Relaxed surfaces of Ag2BeSiO4 (I-4)

Miller indices refer to the conventional cell with roughly a = 4.8 Å, c = 7.5 Å. A slab's termination, or an adsorbate's site, needn't be the most stable one. Unless it was free, the lattice is the bulk crystal's, which may come from another functional.

A (101) slab (12 Ag, 6 Be, 24 O and 6 Si atoms), relaxed in r2SCAN with the first 18 atoms held:
48
Lattice="5.0901 0 0 -0.438 8.5485 0 0 0 26.6474" pbc="T T F"
Ag 2.764 4.036 11.282
Ag 0 8.31 11.282
O 0.054 2.09 11.796
O 2.38 6.365 11.796
Ag 2.983 1.147 12.303
Ag 0.219 5.421 12.303
Si 0.438 2.532 13.324
Si 2.764 6.806 13.324
O 1.982 3.072 13.355
O 4.308 7.346 13.355
O 4.53 3.725 13.831
O 1.766 7.999 13.831
O 0.276 1.239 14.313
Be 2.983 3.917 14.344
O 2.602 5.513 14.313
Be 0.219 8.191 14.344
Ag 3.202 1.028 15.365
Ag 0.438 5.302 15.365
Ag 3.087 7.12 7.486
O 2.582 0.529 7.733
Ag 0.386 0.427 7.826
O 4.438 5.392 7.77
Ag 2.725 4.076 8.361
Si 2.827 1.171 9.219
O 4.332 1.773 9.278
Si -0.011 5.63 9.255
O 1.545 6.122 9.269
O 1.786 2.403 9.6
O 4.127 6.761 9.965
Be 0.243 2.654 10.16
O -0.102 4.255 10.199
Be 2.544 6.941 10.276
O 2.184 8.541 10.345
O 2.783 3.366 15.895
O 0.148 7.639 15.968
Ag 3.018 6.718 16.211
Ag 0.656 2.297 16.409
Si 3.155 3.694 17.455
O 4.697 4.249 17.51
Si 0.464 7.999 17.538
O 2.051 8.399 17.707
O 2.156 4.869 18.028
O 5.001 0.618 18.052
Be 3.501 0.979 18.105
Be 0.658 5.202 18.064
O 2.989 2.37 18.33
O 0.273 6.653 18.47
Ag 3.159 6.653 19.054

A (123) slab (14 Ag, 7 Be, 28 O and 7 Si atoms), relaxed in r2SCAN with the first 22 atoms held:
56
Lattice="5.0901 0 0 -2.3261 10.6295 0 0 0 26.5153" pbc="T T F"
O 1.873 7.949 11.06
O 1.26 10.558 11.107
Ag 0.876 5.761 11.289
Ag 3.421 4.09 11.699
Si 0.876 2.419 12.11
O -1.288 6.433 12.125
Be 3.421 0.749 12.52
O 4.422 2.049 12.505
O 1.873 1.266 12.702
O 1.26 3.875 12.749
Ag -1.45 9.707 12.93
Ag 1.095 8.037 13.341
Si 3.64 6.366 13.751
O 1.476 10.38 13.766
O 2.096 5.996 14.147
Be 1.095 4.695 14.162
O -0.453 5.212 14.343
O -1.066 7.822 14.39
Ag 3.64 3.024 14.572
Ag 1.095 1.353 14.982
O 1.476 3.697 15.408
Si 1.314 10.312 15.393
O 3.2 5.749 7.23
Ag 0.313 6.151 7.434
Ag 2.438 7.737 7.896
Si 3.096 5.08 8.728
O 1.424 9.332 8.816
O 4.073 3.747 9.009
O 1.533 4.629 8.969
Be 0.489 3.624 9.444
O 3.578 6.248 9.718
Ag 3.3 1.725 9.77
Ag 0.675 0.05 9.953
O 0.951 2.495 10.45
Si 0.948 9.095 10.355
O -0.634 8.703 10.594
Be 3.427 7.376 10.845
O -0.245 9.999 15.725
Be -1.235 8.695 15.806
O 4.052 1.138 16.037
O 2.31 9.188 16
Ag 1.302 7.045 16.159
Ag 3.886 5.351 16.762
O -0.811 7.66 16.948
Be 3.748 2.218 17.107
Si 1.281 3.604 17.053
O -0.26 3.244 17.405
O 2.267 2.382 17.553
O 1.734 5.002 17.735
Ag 1.691 0.4 18.221
Si -0.983 7.647 18.597
Be 1.457 6.191 18.738
Ag 1.578 9.299 18.702
O 2.569 7.234 18.93
O 0.047 6.547 19.142
O -0.737 9.171 19.144

A (213) slab (14 Ag, 7 Be, 28 O and 7 Si atoms), relaxed in r2SCAN with the first 23 atoms held:
56
Lattice="5.0901 0 0 2.3261 10.6295 0 0 0 26.9007" pbc="T T F"
Ag 2.983 3.803 11.314
O 1.982 5.984 11.545
O 2.602 8.606 11.493
Si 5.528 5.473 11.724
O 4.53 6.77 11.734
O 2.818 0.533 12.125
Be 2.983 7.144 12.135
Ag 5.528 8.815 12.545
Ag 2.983 10.486 12.955
O 5.366 4.66 13.134
O 4.746 2.038 13.187
Si 3.202 1.527 13.366
O 2.204 2.824 13.376
Be 5.747 3.198 13.776
O 2.818 7.216 13.766
Ag 3.202 4.869 14.187
Ag 5.747 6.539 14.597
O 3.04 0.714 14.776
O 4.746 8.721 14.828
Si 3.202 8.21 15.007
O 2.204 9.507 15.017
O 5.582 3.27 15.408
Be 5.747 9.881 15.418
O 2.524 1.567 7.329
Ag 5.616 10.134 7.819
Ag 0.422 1.123 7.909
O 4.392 3.176 8.324
Si 2.852 2.679 8.473
O 1.86 4.009 8.505
O 2.214 8.4 8.836
Be 5.483 3.956 9.044
Ag 2.42 6.17 9.009
Ag 5.231 7.761 9.766
O 2.603 1.948 9.936
O 4.241 9.929 9.853
O 4.477 0.073 10.041
Si 2.703 9.393 10.062
O 5.135 4.546 10.432
Be 2.947 0.463 10.515
Ag 0.481 2.015 11.015
Ag 0.884 0.863 15.912
O 3.047 7.308 16.368
O 2.453 4.696 16.54
Ag 3.51 2.439 16.598
Si 5.986 4.173 16.725
Be 3.483 5.85 16.663
O 5.02 5.529 16.788
O 5.567 9.971 16.953
Ag 5.688 7.744 17.64
O 0.715 3.211 17.994
Si 3.581 0.058 18.375
O 5.142 0.613 18.382
Be 1.104 1.776 18.412
O 2.592 1.361 18.508
Ag 3.474 9.378 19.321
O 5.733 9.491 19.464
